Relaxed structures from a DFT study of Ta(NtBu)(NEt2)3 adsorbed on amorphous InGaZnO4 with 6.9 OH per nm²

They can include metastable forms and reference structures, such as a clean host or a free molecule. Learned potentials proposed many of the starting structures, and made any amorphous part.

A slab (C16Ga24H67In24N4O110TaZn24), relaxed in r2SCAN+rVV10 with the first 98 atoms held:
270
Lattice="15.4868 0 0 -0.1021 15.0352 0 0 0 36" pbc="T T F"
H 13.029 4.179 5.038
H 4.184 5.554 5
H 5.234 11.696 5.038
H 11.877 13.072 5
O 13.683 4.069 5.732
H 7.177 4.803 5.737
O 5.889 11.587 5.732
H 14.87 12.321 5.737
O 4.207 5.426 5.95
O 11.899 12.943 5.95
O 13.053 0.759 6.05
O 5.259 8.277 6.05
H 0.749 6.621 6.134
H 8.441 14.139 6.134
O 7.815 4.482 6.381
O 0.02 12 6.381
H 9.416 5.014 6.561
H 1.622 12.531 6.561
Zn 7.619 2.545 6.902
Zn 15.311 10.063 6.902
O 5.814 2.281 7.016
Zn 14.177 5.475 7.03
O 0.263 6.619 6.963
O 13.507 9.799 7.016
Zn 6.383 12.993 7.03
O 7.955 14.137 6.963
In 13.474 2.422 7.124
Zn 4.81 3.884 7.088
Ga 4.793 6.894 7.071
In 5.679 9.94 7.124
Zn 12.502 11.401 7.088
Ga 12.486 14.412 7.071
O 10.194 4.968 7.162
O 2.399 12.485 7.162
O 9.234 1.816 7.442
O 1.44 9.334 7.442
O 5.685 5.521 8.051
O 12.799 6.346 8.114
O 13.377 13.039 8.051
O 5.005 13.863 8.114
O 3.44 1.095 8.243
Ga 9.948 3.357 8.173
Zn 7.566 5.383 8.236
O 11.132 8.613 8.243
Ga 2.154 10.875 8.173
Zn 15.258 12.901 8.236
O 14.334 3.949 8.269
O 6.54 11.467 8.269
O 11.721 3.012 8.376
O 3.424 4.023 8.447
H 2.582 4.517 8.396
In 10.544 6.698 8.402
O 3.55 7.158 8.45
O 3.927 10.53 8.376
O 11.116 11.54 8.447
H 10.275 12.035 8.396
In 2.75 14.216 8.402
O 11.243 14.675 8.45
In 5.529 0.868 8.578
In 1.426 7.387 8.645
In 13.221 8.385 8.578
In 9.118 14.905 8.645
O 13.867 1.059 8.787
O 6.073 8.577 8.787
O 8.496 6.919 8.881
O 0.701 14.437 8.881
O 8.463 3.826 9.243
O 0.668 11.343 9.243
O 7.379 0.467 9.582
In 12.734 4.636 9.6
O 1.461 5.46 9.619
O 15.071 7.985 9.582
In 4.939 12.153 9.6
O 9.153 12.978 9.619
Ga 15.463 0.855 9.681
O 1.015 2.371 9.734
Zn 0.083 4.048 9.749
Ga 7.668 8.373 9.681
O 8.707 9.889 9.734
Zn 7.775 11.566 9.749
In 12.019 1.399 9.783
In 4.501 5.53 9.838
In 4.225 8.917 9.783
In 12.194 13.047 9.838
In 3.087 2.375 9.89
In 10.779 9.893 9.89
O 10.985 5.633 10.12
O 3.19 13.151 10.12
O 5.166 2.21 10.183
O 12.858 9.728 10.183
O 9.916 1.225 10.385
Zn 8.12 2.108 10.381
O 2.121 8.743 10.385
Zn 0.326 9.626 10.381
Zn 7.973 4.783 10.968
O 14.294 5.046 10.964
Zn 0.179 12.3 10.968
O 6.499 12.564 10.964
O 6.313 5.733 10.879
O 14.001 13.254 10.879
O 12.469 3.001 10.971
O 4.69 10.522 10.97
O 2.756 0.633 11.13
O 10.433 8.141 11.11
O 3.537 4.283 11.212
O 11.234 11.796 11.201
Zn 14.947 6.876 11.294
Zn 7.148 14.382 11.275
Ga 1.911 5.081 11.434
O 4.293 7.42 11.435
Ga 9.612 12.591 11.429
O 15.102 0.829 11.529
O 7.304 8.372 11.52
O 11.97 14.935 11.476
O 7.455 2.974 11.902
Ga 10.593 6.364 11.863
O 15.146 10.498 11.907
Ga 2.822 13.884 11.876
Ga 10.344 0.496 12.049
Ga 6.085 7.106 12.084
Ga 2.569 8.006 12.094
Ga 13.773 14.607 12.104
O 0.909 3.713 12.182
O 1.341 6.647 12.215
O 8.62 11.223 12.187
O 9.037 14.159 12.202
In 5.435 2.292 12.285
O 9.221 5.132 12.323
In 13.108 9.841 12.281
O 1.42 12.683 12.319
In 9.151 9.132 12.437
In 1.457 1.622 12.453
In 13.241 3.885 12.604
In 5.467 11.399 12.602
O 6.32 0.356 12.681
O 13.95 7.884 12.661
O 12.034 5.627 12.872
O 4.278 13.171 12.903
Zn 1.138 10.886 13.149
Zn 8.919 3.336 13.166
O 2.417 9.47 13.19
O 10.135 1.84 13.252
O 3.519 2.236 13.536
O 9.781 7.343 13.453
O 11.218 9.77 13.532
O 1.981 14.86 13.462
Ga 13.338 6.575 13.759
O 6.672 6.938 13.824
O 13.154 11.428 13.757
Ga 5.643 14.066 13.796
O 5.534 3.793 13.853
O 14.249 14.441 13.874
O 12.979 2.349 14.018
Ga 0.559 4.097 13.985
O 14.456 5.043 14.021
O 5.272 9.874 14.04
Ga 8.333 11.637 13.989
O 6.699 12.5 14
Zn 8.513 6.075 14.197
H 14.008 11.579 14.207
Zn 0.654 13.659 14.189
H 8.46 0.034 14.263
H 6.392 3.913 14.316
O 0.625 2.277 14.403
O 3.7 7.375 14.393
O 8.394 9.811 14.435
O 9.977 12.342 14.469
O 2.17 4.71 14.56
Ga 3.646 9.215 14.554
Zn 14.487 1.347 14.684
Ga 11.341 1.806 14.666
O 8.132 4.216 14.748
Zn 6.776 8.862 14.731
O 0.329 11.79 14.716
Ga 3.858 3.697 14.757
Ga 11.534 11.257 14.759
O 11.34 15.03 15.008
In 2.917 0.751 15.089
In 10.514 8.347 15.095
Zn 5.434 6.44 15.211
O 8.343 14.709 15.158
O 12.458 7.276 15.261
O 4.78 14.806 15.295
Zn 13.028 14.036 15.407
H 8.626 3.929 15.529
Ga 2.718 6.222 15.476
Ga 9.968 13.908 15.508
H 0.698 11.553 15.573
H 5.482 0.31 15.825
O 10.62 2.88 15.943
O 4.238 5.178 15.933
O 9.174 7.002 16.009
O 1.395 14.551 16.037
H 11.185 3.637 16.121
H 12.984 7.428 16.052
O 2.955 9.751 16.147
O 12.155 12.505 16.108
O 3.667 2.392 16.188
O 10.933 10.063 16.209
O 6.297 7.847 16.333
O 14.188 0.396 16.351
H 13.654 9.58 16.384
H 13.988 11.287 16.436
O 1.51 6.989 16.547
H 3.427 10.492 16.536
H 8.571 11.946 16.485
H 0.65 14.983 16.483
H 8.463 7.346 16.565
H 1.772 7.907 16.704
H 0.533 9.945 16.787
H 3.346 2.745 17.023
H 5.752 8.259 17.008
H 11.594 10.074 16.951
H 13.69 0.788 17.074
C 13.936 10.402 17.064
H 7.695 13.302 17.175
H 9.082 0.312 17.34
C 8.518 12.602 17.362
N 9.797 13.384 17.404
C 15.324 10.099 17.615
H 14.602 13.021 17.741
H 13.588 7.833 17.921
H 11.81 8.028 17.959
C 9.589 14.741 18.024
H 10.675 0.183 18.057
N 12.882 10.625 18.076
H 15.36 9.187 18.212
H 0.213 10.917 18.23
Ta 11.729 12.34 18.224
H 7.204 11.25 18.351
C 12.735 8.137 18.535
C 8.191 11.688 18.529
H 14.909 14.562 18.487
H 8.915 10.879 18.605
H 12.424 1.466 18.685
C 14.418 13.598 18.653
N 12.971 13.789 18.8
C 12.89 9.554 19.081
H 14.072 1.298 19.33
H 12.681 7.43 19.365
H 7.9 14.461 19.353
C 8.94 14.788 19.391
C 13.014 1.133 19.546
H 8.171 12.209 19.483
H 0.644 12.734 19.639
H 9.048 0.785 19.748
H 13.814 9.598 19.673
H 12.073 9.753 19.76
N 11.041 11.907 19.838
C 15.071 12.9 19.843
C 12.617 14.709 19.88
H 14.594 11.938 20.036
H 9.469 14.169 20.108
H 11.553 14.6 20.086
H 12.752 1.772 20.391
H 10.47 9.377 20.726
H 8.963 10.292 20.772
H 15.007 13.501 20.752
H 13.134 14.435 20.809
C 9.942 10.181 21.238
C 10.722 11.507 21.19
H 8.9 12.688 21.462
H 12.681 10.597 21.553
C 9.879 12.561 21.925
H 10.39 13.525 21.942
C 12.037 11.364 21.98
H 12.581 12.31 21.962
H 9.79 9.875 22.276
H 11.83 11.101 23.02
H 9.72 12.244 22.958

A slab (C16Ga24H67In24N4O110TaZn24), relaxed in r2SCAN+rVV10 with the first 98 atoms held:
270
Lattice="15.4868 0 0 -0.1021 15.0352 0 0 0 36" pbc="T T F"
H 13.029 4.179 5.038
H 4.184 5.554 5
H 5.234 11.696 5.038
H 11.877 13.072 5
O 13.683 4.069 5.732
H 7.177 4.803 5.737
O 5.889 11.587 5.732
H 14.87 12.321 5.737
O 4.207 5.426 5.95
O 11.899 12.943 5.95
O 13.053 0.759 6.05
O 5.259 8.277 6.05
H 0.749 6.621 6.134
H 8.441 14.139 6.134
O 7.815 4.482 6.381
O 0.02 12 6.381
H 9.416 5.014 6.561
H 1.622 12.531 6.561
Zn 7.619 2.545 6.902
Zn 15.311 10.063 6.902
O 5.814 2.281 7.016
Zn 14.177 5.475 7.03
O 0.263 6.619 6.963
O 13.507 9.799 7.016
Zn 6.383 12.993 7.03
O 7.955 14.137 6.963
In 13.474 2.422 7.124
Zn 4.81 3.884 7.088
Ga 4.793 6.894 7.071
In 5.679 9.94 7.124
Zn 12.502 11.401 7.088
Ga 12.486 14.412 7.071
O 10.194 4.968 7.162
O 2.399 12.485 7.162
O 9.234 1.816 7.442
O 1.44 9.334 7.442
O 5.685 5.521 8.051
O 12.799 6.346 8.114
O 13.377 13.039 8.051
O 5.005 13.863 8.114
O 3.44 1.095 8.243
Ga 9.948 3.357 8.173
Zn 7.566 5.383 8.236
O 11.132 8.613 8.243
Ga 2.154 10.875 8.173
Zn 15.258 12.901 8.236
O 14.334 3.949 8.269
O 6.54 11.467 8.269
O 11.721 3.012 8.376
O 3.424 4.023 8.447
H 2.582 4.517 8.396
In 10.544 6.698 8.402
O 3.55 7.158 8.45
O 3.927 10.53 8.376
O 11.116 11.54 8.447
H 10.275 12.035 8.396
In 2.75 14.216 8.402
O 11.243 14.675 8.45
In 5.529 0.868 8.578
In 1.426 7.387 8.645
In 13.221 8.385 8.578
In 9.118 14.905 8.645
O 13.867 1.059 8.787
O 6.073 8.577 8.787
O 8.496 6.919 8.881
O 0.701 14.437 8.881
O 8.463 3.826 9.243
O 0.668 11.343 9.243
O 7.379 0.467 9.582
In 12.734 4.636 9.6
O 1.461 5.46 9.619
O 15.071 7.985 9.582
In 4.939 12.153 9.6
O 9.153 12.978 9.619
Ga 15.463 0.855 9.681
O 1.015 2.371 9.734
Zn 0.083 4.048 9.749
Ga 7.668 8.373 9.681
O 8.707 9.889 9.734
Zn 7.775 11.566 9.749
In 12.019 1.399 9.783
In 4.501 5.53 9.838
In 4.225 8.917 9.783
In 12.194 13.047 9.838
In 3.087 2.375 9.89
In 10.779 9.893 9.89
O 10.985 5.633 10.12
O 3.19 13.151 10.12
O 5.166 2.21 10.183
O 12.858 9.728 10.183
O 9.916 1.225 10.385
Zn 8.12 2.108 10.381
O 2.121 8.743 10.385
Zn 0.326 9.626 10.381
Zn 7.973 4.783 10.968
O 14.294 5.046 10.964
Zn 0.179 12.3 10.968
O 6.499 12.564 10.964
O 6.31 5.733 10.878
O 14.009 13.253 10.875
O 12.508 2.994 10.968
O 4.684 10.52 10.974
O 2.75 0.634 11.122
O 10.425 8.138 11.095
O 3.532 4.285 11.211
O 11.228 11.804 11.206
Zn 14.928 6.877 11.31
Zn 7.163 14.388 11.29
Ga 1.904 5.08 11.433
O 4.287 7.421 11.443
Ga 9.602 12.594 11.435
O 11.985 14.935 11.438
O 15.107 0.853 11.523
O 7.303 8.378 11.52
O 7.457 2.977 11.902
Ga 10.605 6.365 11.858
O 15.147 10.488 11.911
Ga 2.811 13.883 11.862
Ga 10.364 0.484 12.087
Ga 6.086 7.111 12.074
Ga 2.558 8.004 12.084
Ga 13.778 14.625 12.076
O 0.924 3.718 12.228
O 1.337 6.643 12.221
O 8.595 11.232 12.194
O 9.035 14.163 12.214
In 5.432 2.302 12.274
O 9.211 5.152 12.325
In 13.107 9.823 12.28
O 1.419 12.672 12.323
In 1.459 1.625 12.449
In 9.165 9.146 12.442
In 13.278 3.886 12.6
In 5.477 11.401 12.599
O 6.264 0.355 12.659
O 13.923 7.862 12.681
O 12.043 5.605 12.856
O 4.242 13.135 12.885
Zn 8.937 3.349 13.144
O 10.219 1.94 13.185
O 2.4 9.438 13.214
Zn 1.133 10.87 13.154
O 9.8 7.345 13.436
O 3.507 2.26 13.541
O 11.198 9.782 13.48
O 2.007 14.866 13.453
O 5.542 3.793 13.832
Ga 13.314 6.554 13.8
O 6.676 6.943 13.812
O 13.208 11.371 13.81
Ga 5.554 14.081 13.763
O 14.358 14.466 13.819
Ga 0.59 4.103 14.032
O 14.486 5.049 14.03
Ga 8.275 11.619 14.001
O 6.684 12.564 14.016
O 13.057 2.387 14.066
O 5.257 9.897 14.06
Zn 8.515 6.093 14.168
Zn 0.709 13.63 14.166
H 6.409 3.926 14.275
H 14.065 11.479 14.271
O 8.364 9.798 14.43
O 11.41 14.908 14.447
O 0.68 2.27 14.451
O 3.739 7.37 14.474
Ga 11.426 1.714 14.57
Ga 3.638 9.209 14.572
O 9.883 12.25 14.563
Zn 14.54 1.337 14.733
O 8.13 4.228 14.729
O 2.176 4.723 14.679
Zn 6.753 8.854 14.717
O 0.343 11.783 14.734
Ga 3.885 3.691 14.769
Ga 11.555 11.211 14.754
In 2.854 0.8 15.098
In 10.571 8.285 15.084
Zn 5.491 6.418 15.223
Zn 13.133 13.952 15.212
O 12.377 7.114 15.299
H 14.14 9.183 15.297
O 4.71 14.808 15.275
H 15.237 7.785 15.458
Ga 10.437 13.735 15.522
H 8.504 3.957 15.575
Ga 2.82 6.201 15.592
H 0.73 11.55 15.584
H 0.375 9.397 15.671
H 5.396 0.279 15.852
C 14.986 8.773 15.851
O 4.336 5.129 15.955
O 9.12 7.04 15.987
O 11.959 12.684 15.954
O 1.377 14.546 16.021
O 10.667 2.26 16.127
H 12.849 7.404 16.122
O 2.912 9.786 16.144
O 11.422 9.873 16.1
O 3.696 2.385 16.206
O 14.121 0.312 16.349
O 6.356 7.83 16.345
H 8.364 7.431 16.448
H 11.1 3.012 16.54
H 0.64 14.918 16.526
H 3.427 10.483 16.56
O 9.277 14.5 16.643
H 9.604 0.403 16.726
H 14.821 6.203 16.754
O 1.879 7.014 16.874
H 2.127 7.953 16.86
H 13.57 0.718 17.023
H 3.387 2.753 17.038
H 5.824 8.221 17.043
H 9.322 10.986 17.009
H 11.383 9.981 17.094
H 10.309 5.384 17.336
C 14.692 8.709 17.344
H 13.329 5.657 17.512
C 14.192 6.312 17.645
N 13.688 7.699 17.724
H 14.325 9.699 17.657
H 0.141 8.528 17.886
C 9.167 11.156 18.076
H 9.833 3.997 18.347
H 11.54 4.471 18.252
C 10.514 4.849 18.266
H 8.09 11.173 18.259
H 11.875 11.917 18.313
H 9.551 12.148 18.319
H 8.604 6.759 18.588
H 9.394 9.083 18.619
H 15.347 4.854 18.741
N 11.269 9.943 18.799
C 14.992 5.881 18.866
C 9.803 10.051 18.915
H 0.384 6.512 18.999
H 13.074 10.95 19.126
C 11.998 11.185 19.122
Ta 12.358 8.258 19.158
N 11.203 6.928 19.315
C 10.332 5.793 19.463
C 8.877 6.27 19.524
H 8.202 5.425 19.681
H 14.373 5.926 19.766
H 14.805 9.341 19.897
H 9.526 10.194 19.968
H 8.747 6.979 20.345
C 11.627 11.799 20.464
H 10.609 12.19 20.458
H 11.739 4.747 20.738
H 12.296 12.631 20.692
C 10.69 5.051 20.756
H 10.07 4.159 20.868
N 13.237 8.425 20.925
C 14.585 8.995 20.915
H 15.331 8.213 21.112
H 11.708 11.059 21.264
H 10.531 5.692 21.626
H 0.31 10.573 21.745
H 14.068 10.95 21.702
C 14.797 10.158 21.878
H 13.672 5.952 22.076
H 11.757 7.58 22.086
C 12.785 7.921 22.216
C 13.631 6.786 22.779
H 12.747 8.743 22.944
H 14.708 9.84 22.917
H 14.653 7.104 22.992
H 13.198 6.424 23.714

The free adsorbate (C16H39N4Ta), relaxed in r2SCAN+rVV10:
60
C16H39N4Ta
Ta 0.233 0.003 -0.136
C -2.454 0.193 2.629
C -1.255 -0.762 2.595
C -0.412 -0.575 3.863
C -1.753 -2.211 2.526
N -0.441 -0.479 1.447
H -2.106 1.228 2.673
H -3.086 0.002 3.501
H -3.056 0.073 1.727
H -0.996 -0.805 4.758
H -0.062 0.456 3.935
H 0.459 -1.231 3.835
H -0.908 -2.899 2.472
H -2.372 -2.358 1.638
H -2.349 -2.46 3.407
C 1.521 3.66 1.43
C 1.813 2.164 1.465
N 1.512 1.484 0.212
C 2.302 1.923 -0.937
C 3.811 1.826 -0.743
H 0.479 3.84 1.157
H 2.156 4.185 0.714
H 1.7 4.102 2.412
H 1.208 1.69 2.238
H 2.864 2.005 1.745
H 2.037 2.953 -1.215
H 2.011 1.309 -1.802
H 4.169 2.56 -0.02
H 4.328 2.014 -1.686
H 4.092 0.834 -0.384
C 2.997 -1.624 -2.424
C 1.476 -1.595 -2.318
N 0.97 -1.658 -0.947
C 1.012 -2.998 -0.364
C -0.179 -3.856 -0.774
H 3.311 -1.593 -3.47
H 3.411 -2.529 -1.979
H 3.434 -0.768 -1.908
H 1.053 -2.423 -2.904
H 1.096 -0.679 -2.789
H 1.945 -3.501 -0.65
H 1.029 -2.895 0.721
H -0.246 -3.96 -1.859
H -0.101 -4.858 -0.347
H -1.105 -3.401 -0.418
C -3.117 -0.834 -1.305
C -2.02 -0.229 -2.177
N -1.106 0.677 -1.48
C -1.405 2.093 -1.655
C -2.707 2.567 -1.014
H -3.737 -1.521 -1.887
H -3.76 -0.067 -0.874
H -2.672 -1.394 -0.48
H -2.471 0.309 -3.021
H -1.438 -1.052 -2.612
H -0.575 2.669 -1.235
H -1.432 2.324 -2.732
H -2.815 3.649 -1.127
H -3.576 2.098 -1.478
H -2.717 2.325 0.051
